Relaxed structures from a DFT study of the fcc Cu(001) / 7 F atoms per nm² / fcc Cu(001) junction

They can include metastable forms and reference structures, such as a clean host or a free molecule. Learned potentials proposed many of the starting structures, and made any amorphous part.

The stack (123 Cu and 4 F atoms), relaxed in r2SCAN under constraints:
127
Lattice="7.5853 0 0 0 7.5853 0 0 0 39" pbc="T T F"
Cu 1.264 1.264 6.5
Cu 3.793 1.264 6.5
Cu 6.321 1.264 6.5
Cu 1.264 3.793 6.5
Cu 3.793 3.793 6.5
Cu 6.321 3.793 6.5
Cu 1.264 6.321 6.5
Cu 3.793 6.321 6.5
Cu 6.321 6.321 6.5
Cu 0 0 8.288
Cu 2.528 0 8.288
Cu 5.057 0 8.288
Cu 0 2.528 8.288
Cu 2.528 2.528 8.288
Cu 5.057 2.528 8.288
Cu 0 5.057 8.288
Cu 2.528 5.057 8.288
Cu 5.057 5.057 8.288
Cu 1.264 1.264 10.076
Cu 3.793 1.264 10.076
Cu 6.321 1.264 10.076
Cu 1.264 3.793 10.076
Cu 3.793 3.793 10.076
Cu 6.321 3.793 10.076
Cu 1.264 6.321 10.076
Cu 3.793 6.321 10.076
Cu 6.321 6.321 10.076
Cu 0.001 0 11.873
Cu 2.528 0 11.874
Cu 5.056 0 11.877
Cu 0.001 2.528 11.868
Cu 2.527 2.53 11.868
Cu 5.057 2.526 11.868
Cu 0.001 5.058 11.868
Cu 2.527 5.056 11.868
Cu 5.057 5.059 11.868
Cu 1.267 1.27 13.663
Cu 3.788 1.269 13.663
Cu 6.324 1.269 13.662
Cu 1.259 3.793 13.667
Cu 3.792 3.793 13.652
Cu 6.322 3.793 13.65
Cu 1.267 6.315 13.663
Cu 3.788 6.316 13.663
Cu 6.324 6.316 13.662
Cu 0.016 0 15.442
Cu 5.067 0 15.436
Cu 2.514 0 15.455
Cu 0.006 2.542 15.464
Cu 2.517 2.545 15.462
Cu 5.054 2.55 15.455
Cu 0.006 5.044 15.464
Cu 2.517 5.04 15.462
Cu 5.054 5.036 15.455
Cu 3.764 1.276 17.154
Cu 6.366 1.371 17.167
Cu 6.366 6.214 17.167
Cu 3.764 6.309 17.154
Cu 1.269 1.262 17.293
Cu 1.241 3.792 17.306
Cu 3.765 3.793 17.272
Cu 6.322 3.793 17.324
Cu 1.269 6.323 17.293
F 5.979 0.001 18.553
Cu 2.513 -0.001 19.127
Cu 2.45 2.571 19.134
Cu 2.45 5.014 19.134
F 4.205 1.401 19.171
Cu 0.035 2.526 19.155
F 5.07 3.791 19.193
Cu 0.035 5.058 19.155
F 4.207 6.183 19.171
Cu 0.19 -0.001 19.282
Cu 1.32 1.28 21.02
Cu 1.272 3.792 20.981
Cu 3.78 3.792 20.996
Cu 6.343 3.792 20.95
Cu 1.32 6.304 21.02
Cu 3.821 1.26 21.142
Cu 6.397 1.271 21.055
Cu 3.821 6.323 21.142
Cu 6.397 6.313 21.055
Cu 0.052 -0.001 22.822
Cu 0.03 2.544 22.799
Cu 2.56 2.544 22.818
Cu 5.103 2.547 22.807
Cu 0.03 5.041 22.799
Cu 2.559 5.04 22.818
Cu 5.102 5.037 22.807
Cu 2.562 7.585 22.841
Cu 5.124 7.584 22.825
Cu 1.302 1.27 24.604
Cu 3.838 1.267 24.612
Cu 6.364 1.268 24.612
Cu 1.298 3.792 24.607
Cu 3.833 3.792 24.616
Cu 6.359 3.792 24.614
Cu 1.302 6.313 24.604
Cu 3.838 6.317 24.612
Cu 6.364 6.316 24.612
Cu 0.041 -0.001 26.404
Cu 2.569 -0.001 26.404
Cu 5.098 -0.001 26.404
Cu 0.041 2.528 26.404
Cu 2.569 2.528 26.404
Cu 5.098 2.528 26.404
Cu 0.041 5.056 26.404
Cu 2.569 5.056 26.404
Cu 5.098 5.056 26.404
Cu 1.305 1.264 28.192
Cu 3.833 1.264 28.192
Cu 6.362 1.264 28.192
Cu 1.305 3.792 28.192
Cu 3.833 3.792 28.192
Cu 6.362 3.792 28.192
Cu 1.305 6.32 28.192
Cu 3.833 6.32 28.192
Cu 6.362 6.32 28.192
Cu 0.041 -0.001 29.98
Cu 2.569 -0.001 29.98
Cu 5.098 -0.001 29.98
Cu 0.041 2.528 29.98
Cu 2.569 2.528 29.98
Cu 5.098 2.528 29.98
Cu 0.041 5.056 29.98
Cu 2.569 5.056 29.98
Cu 5.098 5.056 29.98

The stack (121 Cu and 4 F atoms), relaxed in r2SCAN under constraints:
125
Lattice="7.5853 0 0 0 7.5853 0 0 0 39" pbc="T T F"
Cu 1.264 1.264 6.5
Cu 3.793 1.264 6.5
Cu 6.321 1.264 6.5
Cu 1.264 3.793 6.5
Cu 3.793 3.793 6.5
Cu 6.321 3.793 6.5
Cu 1.264 6.321 6.5
Cu 3.793 6.321 6.5
Cu 6.321 6.321 6.5
Cu 0 0 8.288
Cu 2.528 0 8.288
Cu 5.057 0 8.288
Cu 0 2.528 8.288
Cu 2.528 2.528 8.288
Cu 5.057 2.528 8.288
Cu 0 5.057 8.288
Cu 2.528 5.057 8.288
Cu 5.057 5.057 8.288
Cu 1.264 1.264 10.076
Cu 3.793 1.264 10.076
Cu 6.321 1.264 10.076
Cu 1.264 3.793 10.076
Cu 3.793 3.793 10.076
Cu 6.321 3.793 10.076
Cu 1.264 6.321 10.076
Cu 3.793 6.321 10.076
Cu 6.321 6.321 10.076
Cu 0 0.003 11.862
Cu 2.53 0 11.871
Cu 5.052 0.001 11.873
Cu 0.001 2.531 11.864
Cu 2.532 2.529 11.877
Cu 5.055 2.529 11.874
Cu 0.004 5.056 11.867
Cu 2.53 5.052 11.864
Cu 5.053 5.055 11.877
Cu 1.262 6.32 13.645
Cu 6.331 6.322 13.644
Cu 1.26 1.267 13.652
Cu 3.783 1.264 13.673
Cu 6.328 1.272 13.656
Cu 1.263 3.793 13.659
Cu 3.794 3.79 13.678
Cu 6.334 3.8 13.661
Cu 3.777 6.304 13.663
Cu 7.581 0.026 15.443
Cu 5.094 2.519 15.433
Cu 2.505 5.035 15.441
Cu 5.055 7.574 15.376
Cu 0.005 2.528 15.46
Cu 2.507 2.504 15.471
Cu 0.01 5.099 15.477
Cu 5.093 5.072 15.454
Cu 2.486 7.572 15.462
Cu 3.783 1.226 17.142
Cu 1.322 3.777 17.246
Cu 3.843 3.756 17.186
Cu 6.335 3.844 17.177
Cu 3.778 6.268 17.166
Cu 6.282 6.461 17.239
Cu 1.231 1.243 17.297
Cu 1.287 6.322 17.275
F 5.578 0.672 18.072
Cu 5.161 2.459 18.944
F 7.571 3.776 18.876
Cu 2.697 2.496 18.974
Cu 2.637 5.035 18.98
Cu 5.058 5.016 18.953
F 7.443 6.338 18.954
Cu 2.732 7.538 18.981
F 0.226 1.279 19.124
Cu 1.452 1.228 20.743
Cu 3.942 1.213 20.746
Cu 6.442 1.218 20.7
Cu 3.916 3.739 20.725
Cu 1.39 3.765 20.725
Cu 6.413 3.754 20.706
Cu 1.387 6.285 20.718
Cu 3.904 6.295 20.737
Cu 6.387 6.277 20.709
Cu 0.125 2.492 22.494
Cu 2.645 2.494 22.51
Cu 5.205 2.48 22.489
Cu 0.111 5.02 22.487
Cu 2.634 5.013 22.5
Cu 5.183 5.022 22.489
Cu 0.12 7.544 22.493
Cu 2.642 7.547 22.509
Cu 5.2 7.545 22.492
Cu 1.385 1.226 24.293
Cu 3.922 1.225 24.284
Cu 6.449 1.224 24.298
Cu 1.382 3.755 24.298
Cu 3.921 3.753 24.273
Cu 6.444 3.755 24.29
Cu 1.383 6.28 24.291
Cu 3.915 6.282 24.28
Cu 6.443 6.281 24.299
Cu 0.123 2.489 26.083
Cu 2.652 2.489 26.083
Cu 5.18 2.489 26.083
Cu 0.123 5.018 26.083
Cu 2.652 5.018 26.083
Cu 5.18 5.018 26.083
Cu 0.123 7.546 26.083
Cu 2.652 7.546 26.083
Cu 5.18 7.546 26.083
Cu 1.387 1.225 27.871
Cu 3.916 1.225 27.871
Cu 6.444 1.225 27.871
Cu 1.387 3.753 27.871
Cu 3.916 3.753 27.871
Cu 6.444 3.753 27.871
Cu 1.387 6.282 27.871
Cu 3.916 6.282 27.871
Cu 6.444 6.282 27.871
Cu 0.123 2.489 29.659
Cu 2.652 2.489 29.659
Cu 5.18 2.489 29.659
Cu 0.123 5.018 29.659
Cu 2.652 5.018 29.659
Cu 5.18 5.018 29.659
Cu 0.123 7.546 29.659
Cu 2.652 7.546 29.659
Cu 5.18 7.546 29.659

The stack (121 Cu and 4 F atoms), relaxed in r2SCAN under constraints:
125
Lattice="7.5853 0 0 0 7.5853 0 0 0 39" pbc="T T F"
Cu 1.264 1.264 6.5
Cu 3.793 1.264 6.5
Cu 6.321 1.264 6.5
Cu 1.264 3.793 6.5
Cu 3.793 3.793 6.5
Cu 6.321 3.793 6.5
Cu 1.264 6.321 6.5
Cu 3.793 6.321 6.5
Cu 6.321 6.321 6.5
Cu 0 0 8.288
Cu 2.528 0 8.288
Cu 5.057 0 8.288
Cu 0 2.528 8.288
Cu 2.528 2.528 8.288
Cu 5.057 2.528 8.288
Cu 0 5.057 8.288
Cu 2.528 5.057 8.288
Cu 5.057 5.057 8.288
Cu 1.264 1.264 10.076
Cu 3.793 1.264 10.076
Cu 6.321 1.264 10.076
Cu 1.264 3.793 10.076
Cu 3.793 3.793 10.076
Cu 6.321 3.793 10.076
Cu 1.264 6.321 10.076
Cu 3.793 6.321 10.076
Cu 6.321 6.321 10.076
Cu 0.001 0.001 11.868
Cu 2.533 0.012 11.868
Cu 5.053 0.003 11.878
Cu 2.534 2.528 11.87
Cu 5.052 2.528 11.868
Cu 7.582 2.528 11.858
Cu 2.533 5.045 11.868
Cu 0.001 5.056 11.868
Cu 5.053 5.054 11.878
Cu 1.291 6.321 13.625
Cu 1.264 1.279 13.655
Cu 3.787 1.274 13.688
Cu 6.319 1.275 13.66
Cu 1.264 3.777 13.655
Cu 3.786 3.783 13.688
Cu 6.319 3.783 13.66
Cu 3.779 6.321 13.653
Cu 6.32 6.321 13.655
Cu 5.065 0.01 15.422
Cu 5.065 5.048 15.422
Cu 0.037 5.059 15.38
Cu 0.038 7.583 15.38
Cu 2.508 0.006 15.459
Cu 0.023 2.528 15.458
Cu 2.47 2.528 15.529
Cu 5.027 2.529 15.455
Cu 2.508 5.05 15.459
Cu 6.332 6.322 17.042
F 6.373 2.536 17.113
Cu 3.766 1.234 17.196
Cu 3.765 3.824 17.196
Cu 3.858 6.321 17.199
Cu 1.218 1.249 17.346
Cu 1.216 3.805 17.347
Cu 1.357 6.32 17.26
F 7.247 0.135 18.303
F 7.253 4.933 18.307
Cu 5.239 2.529 18.829
Cu 5.205 0.008 18.935
Cu 5.206 5.05 18.935
Cu 2.716 2.528 18.984
Cu 2.691 5.068 19.012
Cu 2.691 7.574 19.012
F 7.545 2.532 19.483
Cu 4.002 1.283 20.706
Cu 4.002 3.775 20.706
Cu 1.42 6.321 20.742
Cu 3.989 6.321 20.735
Cu 1.469 1.242 20.761
Cu 6.48 1.22 20.767
Cu 1.469 3.815 20.761
Cu 6.48 3.839 20.768
Cu 6.494 6.322 20.771
Cu 0.188 0.003 22.524
Cu 2.718 0.004 22.515
Cu 5.24 0.011 22.526
Cu 2.719 2.529 22.521
Cu 5.248 2.529 22.536
Cu 5.24 5.048 22.526
Cu 0.188 5.055 22.525
Cu 2.718 5.053 22.515
Cu 0.191 2.529 22.561
Cu 1.457 1.261 24.322
Cu 3.979 1.265 24.318
Cu 6.508 1.261 24.327
Cu 1.457 3.797 24.322
Cu 3.979 3.793 24.318
Cu 6.508 3.796 24.327
Cu 1.454 6.321 24.316
Cu 3.981 6.322 24.3
Cu 6.507 6.322 24.323
Cu 0.188 0 26.113
Cu 2.717 0 26.113
Cu 5.245 0 26.113
Cu 0.188 2.529 26.113
Cu 2.717 2.529 26.113
Cu 5.245 2.529 26.113
Cu 0.188 5.057 26.113
Cu 2.717 5.057 26.113
Cu 5.245 5.057 26.113
Cu 1.453 1.265 27.901
Cu 3.981 1.265 27.901
Cu 6.509 1.265 27.901
Cu 1.453 3.793 27.901
Cu 3.981 3.793 27.901
Cu 6.509 3.793 27.901
Cu 1.453 6.322 27.901
Cu 3.981 6.322 27.901
Cu 6.509 6.322 27.901
Cu 0.188 0 29.689
Cu 2.717 0 29.689
Cu 5.245 0 29.689
Cu 0.188 2.529 29.689
Cu 2.717 2.529 29.689
Cu 5.245 2.529 29.689
Cu 0.188 5.057 29.689
Cu 2.717 5.057 29.689
Cu 5.245 5.057 29.689

The stack (123 Cu and 4 F atoms), relaxed in r2SCAN under constraints:
127
Lattice="7.5853 0 0 0 7.5853 0 0 0 39" pbc="T T F"
Cu 1.264 1.264 6.5
Cu 3.793 1.264 6.5
Cu 6.321 1.264 6.5
Cu 1.264 3.793 6.5
Cu 3.793 3.793 6.5
Cu 6.321 3.793 6.5
Cu 1.264 6.321 6.5
Cu 3.793 6.321 6.5
Cu 6.321 6.321 6.5
Cu 0 0 8.288
Cu 2.528 0 8.288
Cu 5.057 0 8.288
Cu 0 2.528 8.288
Cu 2.528 2.528 8.288
Cu 5.057 2.528 8.288
Cu 0 5.057 8.288
Cu 2.528 5.057 8.288
Cu 5.057 5.057 8.288
Cu 1.264 1.264 10.076
Cu 3.793 1.264 10.076
Cu 6.321 1.264 10.076
Cu 1.264 3.793 10.076
Cu 3.793 3.793 10.076
Cu 6.321 3.793 10.076
Cu 1.264 6.321 10.076
Cu 3.793 6.321 10.076
Cu 6.321 6.321 10.076
Cu 0.013 0.007 11.868
Cu 5.044 0.007 11.868
Cu 0.006 2.528 11.868
Cu 2.528 2.529 11.874
Cu 5.051 2.528 11.868
Cu 0.013 5.051 11.867
Cu 2.528 5.062 11.864
Cu 5.044 5.051 11.867
Cu 2.528 7.582 11.864
Cu 6.321 1.275 13.648
Cu 6.321 3.782 13.645
Cu 6.321 6.322 13.563
Cu 1.281 1.273 13.665
Cu 3.775 1.273 13.665
Cu 1.282 3.785 13.662
Cu 3.775 3.785 13.662
Cu 1.275 6.324 13.687
Cu 3.782 6.324 13.687
Cu 0.092 0.124 15.426
Cu 4.965 0.124 15.426
Cu 0.093 4.936 15.419
Cu 4.963 4.936 15.419
Cu 2.528 0.016 15.514
Cu 2.528 2.532 15.51
Cu 5.059 2.531 15.489
Cu 7.583 2.531 15.489
Cu 2.528 5.047 15.508
F 6.321 6.319 16.016
Cu 1.259 1.311 17.322
Cu 3.796 1.311 17.322
Cu 6.321 1.32 17.32
Cu 1.259 3.762 17.319
Cu 3.796 3.762 17.319
Cu 6.32 3.753 17.317
F 2.528 6.335 17.418
F 0.11 6.34 17.88
F 4.945 6.34 17.879
Cu 2.527 0.044 19.138
Cu 2.528 2.54 19.135
Cu 2.527 5.037 19.132
Cu 5.057 0.125 19.229
Cu 7.583 0.125 19.229
Cu 5.058 2.542 19.155
Cu 7.582 2.542 19.155
Cu 5.057 4.959 19.221
Cu 7.583 4.959 19.221
Cu 1.278 1.281 20.965
Cu 3.777 1.281 20.965
Cu 6.32 1.287 20.99
Cu 1.278 3.805 20.963
Cu 3.777 3.805 20.962
Cu 6.32 3.8 20.987
Cu 1.277 6.334 20.958
Cu 3.778 6.334 20.958
Cu 6.32 6.334 20.979
Cu 0.004 0.013 22.753
Cu 2.527 0.015 22.762
Cu 5.05 0.013 22.753
Cu 0.004 2.544 22.758
Cu 2.527 2.544 22.758
Cu 5.05 2.544 22.758
Cu 0.004 5.072 22.754
Cu 2.527 5.07 22.762
Cu 5.05 5.072 22.754
Cu 1.262 1.279 24.546
Cu 3.791 1.279 24.546
Cu 6.319 1.278 24.539
Cu 1.262 3.808 24.546
Cu 3.791 3.808 24.546
Cu 6.319 3.809 24.539
Cu 1.263 6.336 24.544
Cu 3.791 6.336 24.544
Cu 6.319 6.336 24.539
Cu 2.526 0.016 26.334
Cu 5.055 0.016 26.334
Cu 7.583 0.016 26.334
Cu 2.526 2.544 26.334
Cu 5.055 2.544 26.334
Cu 7.583 2.544 26.334
Cu 2.526 5.072 26.334
Cu 5.055 5.072 26.334
Cu 7.583 5.072 26.334
Cu 1.262 1.28 28.122
Cu 3.791 1.28 28.122
Cu 6.319 1.28 28.122
Cu 1.262 3.808 28.122
Cu 3.791 3.808 28.122
Cu 6.319 3.808 28.122
Cu 1.262 6.337 28.122
Cu 3.791 6.337 28.122
Cu 6.319 6.337 28.122
Cu 2.526 0.016 29.91
Cu 5.055 0.016 29.91
Cu 7.583 0.016 29.91
Cu 2.526 2.544 29.91
Cu 5.055 2.544 29.91
Cu 7.583 2.544 29.91
Cu 2.526 5.072 29.91
Cu 5.055 5.072 29.91
Cu 7.583 5.072 29.91

The stack (124 Cu and 4 F atoms), relaxed in r2SCAN under constraints:
128
Lattice="7.5853 0 0 0 7.5853 0 0 0 39" pbc="T T F"
Cu 1.264 1.264 6.5
Cu 3.793 1.264 6.5
Cu 6.321 1.264 6.5
Cu 1.264 3.793 6.5
Cu 3.793 3.793 6.5
Cu 6.321 3.793 6.5
Cu 1.264 6.321 6.5
Cu 3.793 6.321 6.5
Cu 6.321 6.321 6.5
Cu 0 0 8.288
Cu 2.528 0 8.288
Cu 5.057 0 8.288
Cu 0 2.528 8.288
Cu 2.528 2.528 8.288
Cu 5.057 2.528 8.288
Cu 0 5.057 8.288
Cu 2.528 5.057 8.288
Cu 5.057 5.057 8.288
Cu 1.264 1.264 10.076
Cu 3.793 1.264 10.076
Cu 6.321 1.264 10.076
Cu 1.264 3.793 10.076
Cu 3.793 3.793 10.076
Cu 6.321 3.793 10.076
Cu 1.264 6.321 10.076
Cu 3.793 6.321 10.076
Cu 6.321 6.321 10.076
Cu 0.006 0.003 11.872
Cu 2.529 0 11.871
Cu 0.011 2.539 11.863
Cu 2.526 2.532 11.862
Cu 5.058 2.53 11.863
Cu 5.047 5.046 11.863
Cu 0 5.056 11.863
Cu 2.531 5.054 11.862
Cu 5.052 7.583 11.872
Cu 6.32 1.295 13.629
Cu 6.324 6.291 13.629
Cu 1.302 1.303 13.655
Cu 3.793 1.279 13.665
Cu 1.284 3.819 13.672
Cu 3.775 3.766 13.672
Cu 6.323 3.793 13.657
Cu 1.266 6.307 13.665
Cu 3.756 6.282 13.655
Cu 0.057 0.146 15.296
Cu 5.001 7.44 15.295
Cu 2.53 0 15.505
Cu 2.567 2.542 15.544
Cu 0.064 2.585 15.487
Cu 5.09 2.629 15.463
Cu 2.494 5.044 15.544
Cu 4.997 5 15.486
Cu 7.555 4.956 15.464
F 5.433 1.093 16.726
F 7.219 6.491 16.729
Cu 1.379 1.291 17.282
Cu 3.684 6.295 17.279
Cu 1.27 3.793 17.441
Cu 3.794 3.794 17.44
Cu 6.325 3.793 17.442
Cu 3.69 1.293 17.603
Cu 1.375 6.293 17.605
F 7.222 1.096 18.159
F 5.426 6.49 18.158
Cu 2.497 2.542 19.34
Cu 2.57 5.044 19.34
Cu 2.534 0.001 19.378
Cu 5 2.585 19.398
Cu 7.559 2.631 19.424
Cu 0.067 5.001 19.399
Cu 5.094 4.955 19.424
Cu 5.008 0.145 19.592
Cu 0.062 7.442 19.593
Cu 1.272 1.28 21.219
Cu 3.76 1.305 21.228
Cu 1.29 3.768 21.213
Cu 3.779 3.818 21.213
Cu 6.327 3.793 21.229
Cu 1.309 6.282 21.228
Cu 3.797 6.307 21.219
Cu 6.329 1.296 21.256
Cu 6.325 6.29 21.256
Cu 2.535 0.001 23.011
Cu 5.056 0.003 23.007
Cu 0.007 2.531 23.021
Cu 2.538 2.534 23.024
Cu 5.05 2.543 23.02
Cu 0.02 5.044 23.02
Cu 2.533 5.053 23.024
Cu 5.063 5.056 23.021
Cu 0.014 7.583 23.007
Cu 1.271 1.264 24.803
Cu 3.8 1.264 24.803
Cu 6.326 1.264 24.795
Cu 1.272 3.79 24.811
Cu 3.799 3.797 24.811
Cu 6.328 3.793 24.807
Cu 1.271 6.323 24.803
Cu 3.8 6.324 24.803
Cu 6.331 6.323 24.795
Cu 0.007 0.001 26.595
Cu 2.536 0.001 26.595
Cu 5.064 0.001 26.595
Cu 0.007 2.529 26.595
Cu 2.536 2.529 26.595
Cu 5.064 2.529 26.595
Cu 0.007 5.058 26.595
Cu 2.536 5.058 26.595
Cu 5.064 5.058 26.595
Cu 1.272 1.265 28.383
Cu 3.8 1.265 28.383
Cu 6.328 1.265 28.383
Cu 1.272 3.794 28.383
Cu 3.8 3.794 28.383
Cu 6.328 3.794 28.383
Cu 1.272 6.322 28.383
Cu 3.8 6.322 28.383
Cu 6.328 6.322 28.383
Cu 0.007 0.001 30.171
Cu 2.536 0.001 30.171
Cu 5.064 0.001 30.171
Cu 0.007 2.529 30.171
Cu 2.536 2.529 30.171
Cu 5.064 2.529 30.171
Cu 0.007 5.058 30.171
Cu 2.536 5.058 30.171
Cu 5.064 5.058 30.171

The stack (126 Cu and 4 F atoms), relaxed in r2SCAN under constraints:
130
Lattice="7.5853 0 0 0 7.5853 0 0 0 39" pbc="T T F"
Cu 1.264 1.264 6.5
Cu 3.793 1.264 6.5
Cu 6.321 1.264 6.5
Cu 1.264 3.793 6.5
Cu 3.793 3.793 6.5
Cu 6.321 3.793 6.5
Cu 1.264 6.321 6.5
Cu 3.793 6.321 6.5
Cu 6.321 6.321 6.5
Cu 0 0 8.288
Cu 2.528 0 8.288
Cu 5.057 0 8.288
Cu 0 2.528 8.288
Cu 2.528 2.528 8.288
Cu 5.057 2.528 8.288
Cu 0 5.057 8.288
Cu 2.528 5.057 8.288
Cu 5.057 5.057 8.288
Cu 1.264 1.264 10.076
Cu 3.793 1.264 10.076
Cu 6.321 1.264 10.076
Cu 1.264 3.793 10.076
Cu 3.793 3.793 10.076
Cu 6.321 3.793 10.076
Cu 1.264 6.321 10.076
Cu 3.793 6.321 10.076
Cu 6.321 6.321 10.076
Cu 0 2.539 11.867
Cu 2.528 2.541 11.864
Cu 5.057 2.539 11.867
Cu 0.001 5.053 11.873
Cu 2.528 5.056 11.875
Cu 5.056 5.053 11.873
Cu -0.001 7.578 11.871
Cu 2.528 7.579 11.874
Cu 5.058 7.578 11.871
Cu 1.265 1.277 13.629
Cu 3.792 1.277 13.629
Cu 6.321 1.271 13.629
Cu 1.261 3.805 13.686
Cu 3.796 3.805 13.686
Cu 6.321 3.806 13.684
Cu 1.256 6.306 13.67
Cu 3.801 6.306 13.67
Cu 6.321 6.29 13.672
Cu 2.528 0.045 15.396
Cu 5.06 0.024 15.385
Cu 7.583 0.024 15.385
Cu 2.528 2.523 15.441
Cu 5.059 2.505 15.429
Cu 7.583 2.505 15.429
Cu 2.528 5.08 15.464
Cu 5.059 5.034 15.57
Cu 7.583 5.034 15.57
Cu 1.246 6.629 17.193
Cu 3.811 6.629 17.193
Cu 6.321 6.662 17.222
Cu 6.321 3.465 17.319
Cu 1.154 3.347 17.387
Cu 3.903 3.347 17.387
Cu 2.529 1.212 17.633
Cu 5.071 1.219 17.625
Cu 7.572 1.219 17.625
F 2.529 4.735 17.844
F 6.322 5.205 18.575
F 1.091 6.085 19.175
F 3.967 6.084 19.175
Cu 1.266 2.177 19.627
Cu 3.792 2.177 19.627
Cu 6.321 2.195 19.609
Cu 2.529 0.025 19.909
Cu 5.118 0.033 19.91
Cu 7.525 0.034 19.91
Cu 0.023 4.344 19.987
Cu 5.035 4.343 19.987
Cu 2.529 4.357 19.999
Cu 6.322 5.98 21.69
Cu 1.269 0.91 21.823
Cu 3.789 0.91 21.823
Cu 6.322 0.934 21.818
Cu 1.263 3.404 21.839
Cu 3.795 3.404 21.839
Cu 6.322 3.42 21.84
Cu 1.269 5.957 21.761
Cu 3.789 5.957 21.761
Cu 0.001 2.164 23.609
Cu 2.529 2.164 23.615
Cu 5.056 2.164 23.609
Cu 2.529 4.702 23.581
Cu 5.063 4.715 23.574
Cu 7.58 4.715 23.574
Cu 2.529 7.212 23.574
Cu 5.061 7.215 23.566
Cu 7.583 7.215 23.566
Cu 1.264 0.895 25.38
Cu 3.794 0.895 25.38
Cu 6.322 0.897 25.377
Cu 1.263 3.439 25.377
Cu 3.795 3.439 25.377
Cu 6.322 3.439 25.377
Cu 1.264 5.962 25.374
Cu 3.794 5.962 25.374
Cu 6.322 5.965 25.375
Cu 0 2.169 27.172
Cu 2.529 2.169 27.172
Cu 5.057 2.169 27.172
Cu 0 4.697 27.172
Cu 2.529 4.697 27.172
Cu 5.057 4.697 27.172
Cu 0 7.226 27.172
Cu 2.529 7.226 27.172
Cu 5.057 7.226 27.172
Cu 1.265 0.905 28.96
Cu 3.793 0.905 28.96
Cu 6.322 0.905 28.96
Cu 1.265 3.433 28.96
Cu 3.793 3.433 28.96
Cu 6.322 3.433 28.96
Cu 1.265 5.962 28.96
Cu 3.793 5.962 28.96
Cu 6.322 5.962 28.96
Cu 0 2.169 30.748
Cu 2.529 2.169 30.748
Cu 5.057 2.169 30.748
Cu 0 4.697 30.748
Cu 2.529 4.697 30.748
Cu 5.057 4.697 30.748
Cu 0 7.226 30.748
Cu 2.529 7.226 30.748
Cu 5.057 7.226 30.748

One of the parted halves (59 Cu and 2 F atoms), relaxed in r2SCAN with the first 27 atoms held:
61
Lattice="7.5853 0 0 0 7.5853 0 0 0 39" pbc="T T F"
Cu 1.264 1.264 6.5
Cu 3.793 1.264 6.5
Cu 6.321 1.264 6.5
Cu 1.264 3.793 6.5
Cu 3.793 3.793 6.5
Cu 6.321 3.793 6.5
Cu 1.264 6.321 6.5
Cu 3.793 6.321 6.5
Cu 6.321 6.321 6.5
Cu 0 0 8.288
Cu 2.528 0 8.288
Cu 5.057 0 8.288
Cu 0 2.528 8.288
Cu 2.528 2.528 8.288
Cu 5.057 2.528 8.288
Cu 0 5.057 8.288
Cu 2.528 5.057 8.288
Cu 5.057 5.057 8.288
Cu 1.264 1.264 10.076
Cu 3.793 1.264 10.076
Cu 6.321 1.264 10.076
Cu 1.264 3.793 10.076
Cu 3.793 3.793 10.076
Cu 6.321 3.793 10.076
Cu 1.264 6.321 10.076
Cu 3.793 6.321 10.076
Cu 6.321 6.321 10.076
Cu 0.003 0 11.871
Cu 0.001 2.53 11.869
Cu 2.527 2.529 11.867
Cu 5.058 2.528 11.873
Cu 0 5.06 11.868
Cu 2.53 5.06 11.869
Cu 5.053 5.059 11.878
Cu 2.526 7.583 11.87
Cu 5.058 7.581 11.864
Cu 3.791 1.259 13.641
Cu 6.326 1.265 13.648
Cu 1.265 1.277 13.665
Cu 1.264 3.795 13.65
Cu 3.786 3.776 13.664
Cu 6.323 3.791 13.655
Cu 1.265 6.321 13.672
Cu 3.787 6.328 13.672
Cu 6.323 6.326 13.663
Cu 5.081 2.512 15.424
Cu 0.004 5.07 15.423
Cu 2.517 5.052 15.429
Cu 5.043 5.074 15.407
Cu 0.009 7.581 15.427
Cu 2.51 7.553 15.449
Cu 5.077 7.55 15.438
Cu 0.011 2.572 15.458
Cu 2.495 2.555 15.457
Cu 3.795 1.25 17.049
Cu 3.756 3.751 17.128
Cu 6.324 3.831 17.11
Cu 6.277 1.248 17.164
Cu 1.336 1.291 17.167
F 0.017 1.12 18.533
F 5.039 4.238 18.477

One of the parted halves (63 Cu and 2 F atoms), relaxed in r2SCAN with the first 27 atoms held:
65
Lattice="7.5853 0 0 0 7.5853 0 0 0 39" pbc="T T F"
Cu 2.527 0.002 26.113
Cu 5.056 0.002 26.113
Cu 7.584 0.002 26.113
Cu 2.527 2.531 26.113
Cu 5.056 2.531 26.113
Cu 7.584 2.531 26.113
Cu 2.527 5.059 26.113
Cu 5.056 5.059 26.113
Cu 7.584 5.059 26.113
Cu 1.263 1.267 27.901
Cu 3.792 1.267 27.901
Cu 6.32 1.267 27.901
Cu 1.263 3.795 27.901
Cu 3.792 3.795 27.901
Cu 6.32 3.795 27.901
Cu 1.263 6.323 27.901
Cu 3.792 6.323 27.901
Cu 6.32 6.323 27.901
Cu 2.527 0.002 29.688
Cu 5.056 0.002 29.688
Cu 7.584 0.002 29.688
Cu 2.527 2.531 29.688
Cu 5.056 2.531 29.688
Cu 7.584 2.531 29.688
Cu 2.527 5.059 29.688
Cu 5.056 5.059 29.688
Cu 7.584 5.059 29.688
F 5.05 1.266 17.484
F 1.274 6.275 17.772
Cu 5.055 2.604 18.898
Cu 5.057 7.523 18.905
Cu 0.005 0.022 18.988
Cu 2.522 0.022 18.986
Cu 0.032 2.535 19.031
Cu 2.494 2.535 19.031
Cu 2.561 5.027 18.97
Cu 7.553 5.029 18.971
Cu 5.057 5.067 19.026
Cu 1.263 1.251 20.744
Cu 3.799 1.257 20.71
Cu 6.311 1.257 20.71
Cu 1.264 3.821 20.746
Cu 3.795 3.787 20.71
Cu 6.317 3.787 20.71
Cu 3.791 6.342 20.718
Cu 6.321 6.342 20.718
Cu 1.264 6.317 20.793
Cu 2.536 0.007 22.539
Cu 5.056 0.003 22.53
Cu 7.576 0.008 22.538
Cu 2.528 2.531 22.526
Cu 5.056 2.529 22.504
Cu 7.584 2.531 22.526
Cu 2.545 5.055 22.53
Cu 5.056 5.062 22.524
Cu 7.567 5.056 22.53
Cu 1.263 1.267 24.319
Cu 3.794 1.271 24.319
Cu 6.317 1.271 24.319
Cu 1.263 3.799 24.318
Cu 3.795 3.791 24.317
Cu 6.317 3.791 24.317
Cu 1.263 6.32 24.316
Cu 3.792 6.323 24.321
Cu 6.32 6.323 24.321
